Relaxed structures from a DFT study of an O vacancy near the interface of Al2SiO5 on GaN(0001)

They can include metastable forms and reference structures, such as a clean host or a free molecule. Learned potentials proposed many of the starting structures, and made any amorphous part.

A reaction's end (Al30Ga75H5N75O75Si15, charge +1), relaxed in HSE06:
275
Lattice="11.4785 0 0 -0.4415 11.47 0 0.5053 -0.5656 23.5528" pbc="T T T"
N 11.17 4.747 0
N 7.219 8.592 0.04
N 3.567 0.918 0.053
N 0.444 1.667 0.064
N 2.679 3.962 0.094
N 8.056 5.549 0.081
N 10.269 7.848 0.076
N 0.976 10.135 0.068
N 9.36 10.873 0.083
Ga 8.444 0.732 0.491
Ga 5.363 1.488 0.51
Ga 7.55 3.729 0.547
Ga 4.491 4.508 0.589
Ga 9.851 6.012 0.634
Ga 6.675 6.819 0.628
Ga 3.618 7.514 0.565
Ga 5.841 9.822 0.579
Ga 2.797 10.553 0.62
Ga 2.219 2.19 0.697
Ga 10.663 3.001 0.652
Ga 1.413 5.301 0.651
Ga 0.575 8.328 0.675
Ga 8.915 9.082 0.724
Ga -0.352 11.385 0.726
N 8.463 0.687 2.48
N 5.39 1.439 2.49
N 7.589 3.734 2.518
N 5.844 9.873 2.542
N 2.284 2.188 2.624
N 10.68 2.976 2.601
N 4.504 4.489 2.561
N 1.423 5.289 2.6
N 9.816 6.036 2.586
N 6.715 6.802 2.588
N 3.611 7.55 2.554
N 0.555 8.326 2.607
N 8.938 9.095 2.643
N 2.752 10.611 2.577
N -0.353 11.376 2.646
Ga 6.712 0.182 3.174
Ga 3.638 0.921 3.204
Ga 8.902 2.463 3.178
Ga 5.828 3.221 3.169
Ga 2.746 3.989 3.205
Ga 11.136 4.761 3.221
Ga 8.037 5.517 3.188
Ga 4.942 6.277 3.181
Ga 1.878 7.055 3.247
Ga 10.266 7.813 3.239
Ga 7.152 8.583 3.212
Ga 4.077 9.332 3.186
Ga 0.996 10.111 3.245
Ga 9.342 10.895 3.225
Ga 0.521 1.698 3.257
N 6.726 0.175 5.141
N 8.927 2.456 5.14
N 5.839 3.221 5.132
N 8.051 5.512 5.149
N 4.952 6.278 5.141
N 3.637 0.925 5.166
N 0.543 1.689 5.208
N 2.749 3.98 5.168
N 11.146 4.751 5.172
N 1.873 7.054 5.192
N 10.271 7.819 5.188
N 7.162 8.582 5.168
N 4.078 9.342 5.153
N 0.993 10.114 5.195
N 9.369 10.884 5.176
Ga 11.579 -0.097 5.831
Ga 8.489 0.683 5.795
Ga 5.399 1.448 5.782
Ga 2.319 2.2 5.818
Ga 10.69 2.969 5.792
Ga 7.601 3.726 5.774
Ga 4.519 4.499 5.778
Ga 1.437 5.262 5.798
Ga 9.819 6.027 5.781
Ga 6.714 6.786 5.769
Ga 3.65 7.556 5.795
Ga 0.56 8.334 5.828
Ga 8.931 9.093 5.792
Ga 5.837 9.859 5.789
Ga 2.763 10.613 5.818
N 5.398 1.455 7.738
N 7.612 3.717 7.736
N 4.521 4.498 7.738
N 9.838 6.025 7.732
N 6.717 6.777 7.724
N 3.659 7.549 7.743
N 8.948 9.086 7.749
N 11.584 -0.104 7.805
N 8.514 0.678 7.752
N 2.325 2.191 7.798
N 10.708 2.965 7.75
N 1.448 5.263 7.751
N 0.58 8.348 7.785
N 5.844 9.86 7.751
N 2.765 10.61 7.789
Ga 6.733 0.192 8.341
Ga 8.06 5.515 8.318
Ga 7.176 8.559 8.342
Ga 3.665 0.91 8.42
Ga 0.541 1.689 8.391
Ga 8.949 2.462 8.381
Ga 5.836 3.236 8.379
Ga 2.77 3.997 8.389
Ga 11.165 4.748 8.354
Ga 4.957 6.269 8.402
Ga 1.902 7.049 8.382
Ga 10.286 7.813 8.357
Ga 4.082 9.314 8.409
Ga 9.367 10.857 8.419
Ga 1.012 10.126 8.463
N 6.74 0.224 10.273
N 5.833 3.252 10.343
N 11.187 4.74 10.316
N 8.084 5.516 10.256
N 1.911 7.05 10.32
N 10.322 7.796 10.301
N 7.177 8.535 10.281
N 3.683 0.904 10.41
N 0.536 1.685 10.37
N 8.972 2.473 10.356
N 2.766 3.999 10.365
N 4.955 6.247 10.369
N 4.093 9.281 10.362
N 9.346 10.848 10.413
N 1.018 10.157 10.489
Ga 9.845 6.022 10.837
Ga 5.872 9.855 10.823
Ga 2.327 2.198 10.874
Ga 7.617 3.763 10.885
Ga 1.456 5.296 10.939
Ga 6.733 6.759 10.89
Ga 0.596 8.313 10.932
Ga 11.535 -0.078 11.021
Ga 8.472 0.693 10.956
Ga 5.448 1.459 10.976
Ga 10.726 2.993 10.975
Ga 8.93 9.003 10.992
Ga 4.516 4.5 11.058
Ga 3.654 7.514 11.104
Ga 2.859 10.571 11.116
H 9.056 8.692 12.491
O 6.161 10.259 12.524
O 2.292 2.107 12.741
O 9.795 5.636 12.691
O 6.84 6.361 12.689
O 7.625 3.763 12.755
O 1.206 5.463 12.845
O 0.913 8.186 12.761
O 11.187 0.351 12.921
O 8.453 1.047 12.873
O 5.554 1.819 12.881
O 11.135 3.148 12.913
O 4.189 4.141 12.949
O 3.549 7.09 12.885
O 3.39 10.37 12.883
Al 0.705 1.796 13.5
Al 7.214 2.198 13.491
Al 11.174 4.846 13.452
Al 8.195 5.419 13.471
Al 3.911 2.247 13.611
Al 9.62 0.073 13.815
Al 2.135 6.685 13.779
Si 6.499 10.013 14.025
O 8.185 10.08 14.062
Si 0.56 8.85 14.186
Al 6.375 7.007 14.302
Si 2.953 10.778 14.362
Si 4.239 4.767 14.478
O 10.513 9.058 14.522
O 1.424 10.181 14.455
O 3.54 0.865 14.593
O 8.168 7.06 14.593
O 5.96 8.621 14.6
O 8.604 4.543 14.94
O 5.531 5.592 14.865
Al 8.87 8.635 14.915
O 6.468 -0.311 15.014
O 2.919 5.553 15.1
O 1.111 7.556 15.076
O 0.911 1.708 15.192
O 3.981 3.247 15.166
O 11.119 5.337 15.208
O 7.507 2.149 15.255
O 9.964 0.686 15.485
O 3.609 10.313 15.895
Si 9.717 4.886 15.972
Al 11.644 0.624 16.262
Al 8.991 1.929 16.294
Al 11.535 6.851 16.468
O 8.592 9.213 16.482
Si 6.452 2.008 16.631
Al 5.262 11.042 16.551
Al 3.066 2.628 16.691
O 10.03 3.391 16.653
O 0.672 10.715 16.81
O 1.591 3.672 16.852
Al 2.707 5.211 16.985
O 9.678 6.167 16.974
O 6.232 3.531 17.069
Al 2.531 10.837 17.269
O 2.948 1.099 17.433
O 1.41 6.323 17.447
O 11.123 8.278 17.382
O 7.824 1.585 17.581
Al 11.605 3.146 17.632
O 3.824 6.657 17.646
O 6.639 6.654 17.643
O 6.437 10.079 17.718
O 3.784 3.947 17.756
O 11.245 1.392 17.854
Si 8.091 9.639 17.911
Si 0.368 9.548 17.953
O 2.012 9.203 18.108
Al 8.325 6.671 18.234
O 4.169 10.944 18.361
Al 5.396 3.975 18.538
Si 5.272 6.848 18.469
Al 2.406 7.466 18.453
O 8.802 10.973 18.497
H 4.459 0.392 18.643
O 8.257 8.327 18.86
O 11.197 4.122 18.988
Al 10.649 0.217 19.201
O 8.739 5.267 19.25
O 4.944 8.292 19.165
O 11.29 10.339 19.193
Al 5.482 10.004 19.263
Al 7.537 1.689 19.407
O 9.113 2.562 19.547
O 5.305 5.526 19.478
O 6.14 2.751 19.592
Si 9.728 4.095 19.656
O 6.991 0.041 19.981
O 2.066 7.012 20.034
O 10.662 0.93 20.895
O 5.333 9.949 21.1
O 1.759 -0.356 21.346
O 7.613 1.932 21.347
O 1.387 2.586 21.336
O 10.163 3.857 21.269
O 2.309 4.733 21.309
O 9.391 7.283 21.311
O 6.322 7.459 21.336
O 4.568 2.572 21.406
O 2.908 9.034 21.403
O 7.997 9.826 21.354
Al 9.415 2.167 21.507
Si 6.196 2.896 21.516
O 6.628 4.442 21.465
Al 5.621 5.849 21.503
O 0.34 6.064 21.497
Si 2.362 6.368 21.486
O 4.015 6.67 21.498
O 0.209 8.675 21.468
Si 6.72 10.772 21.503
Al 4.57 8.409 21.626
Al 0.798 0.994 21.748
Al 0.465 4.246 21.652
Al 7.907 8.105 21.683
Al 3.026 3.207 21.803
Si 1.504 9.605 21.849
Si 10.872 7.333 21.878
H 4.011 0.353 22.588
H 8.537 5.005 22.615
H 9.877 10.229 22.619
N 7.152 -0.355 23.265
N 9.444 1.945 23.416
N 6.289 2.681 23.419
N 2.303 6.523 23.387
N 5.455 5.706 23.533
N 4.612 8.725 23.542
